Relaxed structures: I4/mmm In(110) on Cmcm HfGe2(010)

5 cells of In(110) on 4 of HfGe2(010), with [3-3-1] along [001]; the film is strained by +1.5% and +0.7% in the plane and −1.9% along its normal. The learned potential PET-MAD placed the film on the substrate, for up to three pairs of terminations. DFT then relaxed up to 6 Å on each side of the interface, with the rest of the substrate held and the rest of the film rigid, and the same atoms of each slab alone.

The interface (Ge32Hf16In25), relaxed in r2SCAN+rVV10:
73
Lattice="7.4656 0 0 0 7.5595 0 0 0 38.4" pbc="T T F"
Ge 0.933 1.896 7.047
Ge 4.665 1.896 7.047
Ge 0.933 5.676 7.047
Ge 4.665 5.676 7.047
Ge 2.803 0.011 7.066
Ge 6.535 0.011 7.066
Ge 2.803 3.79 7.066
Ge 6.535 3.79 7.066
Hf 2.8 1.889 9.354
Hf 6.532 1.889 9.354
Hf 2.8 5.669 9.354
Hf 6.532 5.669 9.354
Ge 0.933 3.778 9.716
Ge 4.666 3.778 9.716
Ge 0.933 7.558 9.716
Ge 4.666 7.558 9.716
Ge 2.8 0 11.609
Ge 6.532 0 11.609
Ge 2.8 3.78 11.609
Ge 6.532 3.78 11.609
Hf 0.933 1.89 12.305
Hf 4.666 1.89 12.305
Hf 0.933 5.67 12.305
Hf 4.666 5.67 12.305
Ge 0.933 0 14.455
Ge 4.666 0 14.455
Ge 2.8 1.89 14.463
Ge 6.532 1.89 14.463
Ge 0.933 3.78 14.455
Ge 4.666 3.78 14.455
Ge 2.8 5.67 14.463
Ge 6.532 5.67 14.463
Hf 2.807 0.118 16.607
Hf 2.81 3.664 16.606
Hf 6.528 3.896 16.606
Hf 6.527 7.467 16.582
Ge 1.098 5.685 17.405
Ge 0.781 1.887 17.462
Ge 4.818 1.884 17.502
Ge 4.503 5.692 17.456
Ge 6.537 5.71 18.983
Ge 2.797 1.893 19.126
Hf 0.921 3.821 19.503
Hf 4.699 3.794 19.559
Hf 0.944 7.539 19.584
Hf 4.675 0.007 19.686
Ge 6.59 1.892 19.972
Ge 2.803 5.649 20.013
In 6.267 5.143 21.86
In 4.502 2.225 22.199
In 7.402 0.482 22.444
In 1.769 3.932 22.371
In 2.907 7.189 22.375
In 6.703 2.844 24.505
In 3.897 4.69 24.558
In 2.27 1.691 24.669
In 0.796 5.926 24.727
In 5.255 7.52 24.651
In 0.042 0.725 27.06
In 4.521 2.237 27.06
In 1.535 3.749 27.06
In 6.014 5.261 27.06
In 3.028 6.773 27.06
In 2.283 1.476 29.349
In 6.762 2.988 29.349
In 3.776 4.5 29.349
In 0.79 6.011 29.349
In 5.269 7.523 29.349
In 0.043 0.724 31.64
In 4.523 2.236 31.64
In 1.536 3.748 31.64
In 6.016 5.26 31.64
In 3.03 6.771 31.64

The strained slab of I4/mmm In(110) alone (In25), relaxed in r2SCAN+rVV10:
25
Lattice="7.4656 0 0 0 7.5595 0 0 0 22.4" pbc="T T F"
In 0.095 0.758 6.428
In 4.562 2.269 6.43
In 1.581 3.776 6.422
In 6.068 5.303 6.417
In 3.084 6.81 6.433
In 5.324 0.002 8.831
In 2.329 1.514 8.836
In 6.807 3.029 8.819
In 3.827 4.538 8.819
In 0.842 6.043 8.824
In 0.086 0.761 11.212
In 4.565 2.273 11.212
In 1.579 3.785 11.212
In 6.058 5.297 11.212
In 3.072 6.809 11.212
In 5.313 0 13.501
In 2.327 1.512 13.501
In 6.806 3.024 13.501
In 3.82 4.536 13.501
In 0.834 6.048 13.501
In 0.087 0.76 15.792
In 4.567 2.272 15.792
In 1.58 3.784 15.792
In 6.06 5.296 15.792
In 3.074 6.808 15.792

The interface (Ge32Hf16In25), relaxed in r2SCAN+rVV10:
73
Lattice="7.4656 0 0 0 7.5595 0 0 0 38.4" pbc="T T F"
Ge 0.933 1.887 7.176
Ge 4.666 1.887 7.176
Ge 0.933 5.667 7.176
Ge 4.666 5.667 7.176
Hf 2.797 3.778 7.336
Hf 6.53 3.778 7.336
Hf 2.797 7.557 7.336
Hf 6.53 7.557 7.336
Ge 2.798 1.887 9.306
Ge 6.531 1.887 9.306
Ge 2.798 5.667 9.306
Ge 6.531 5.667 9.306
Hf 0.933 3.775 10.03
Hf 4.666 3.775 10.03
Hf 0.933 7.555 10.03
Hf 4.666 7.555 10.03
Ge 2.8 0 12.168
Ge 6.532 0 12.168
Ge 0.933 1.89 12.159
Ge 4.666 1.89 12.159
Ge 2.8 3.78 12.168
Ge 6.532 3.78 12.168
Ge 0.933 5.67 12.159
Ge 4.666 5.67 12.159
Hf 2.8 1.89 14.317
Hf 6.532 1.89 14.317
Hf 2.8 5.67 14.317
Hf 6.532 5.67 14.317
Ge 0.933 0 15.013
Ge 4.666 0 15.013
Ge 0.933 3.78 15.013
Ge 4.666 3.78 15.013
Ge 2.804 3.784 16.807
Ge 6.527 3.777 16.849
Ge 2.803 7.558 16.825
Ge 6.53 0.005 16.863
Hf 0.951 1.886 17.363
Hf 4.665 1.896 17.391
Hf 0.93 5.664 17.376
Hf 4.655 5.678 17.387
Ge 0.898 3.758 19.518
Ge 4.666 3.79 19.551
Ge 0.945 0.031 19.682
Ge 2.801 1.923 19.714
Ge 2.755 5.663 19.731
Ge 4.626 7.557 19.733
Ge 6.507 1.94 19.948
Ge 6.543 5.621 19.867
In 2.748 3.918 22.124
In 1.327 0.715 22.514
In 4.295 7.152 22.643
In 5.694 2.495 22.658
In 7.013 5.469 22.653
In 0.698 3.074 24.686
In 1.91 6.088 24.924
In 3.617 1.748 25.121
In 4.931 4.853 25.08
In 6.551 0.222 25.166
In 1.274 0.941 27.644
In 5.754 2.453 27.644
In 2.768 3.965 27.644
In 7.247 5.477 27.644
In 4.261 6.989 27.644
In 6.502 0.18 29.933
In 3.515 1.692 29.933
In 0.529 3.204 29.933
In 5.008 4.716 29.933
In 2.022 6.228 29.933
In 1.276 0.94 32.224
In 5.755 2.452 32.224
In 2.769 3.964 32.224
In 7.248 5.476 32.224
In 4.262 6.987 32.224
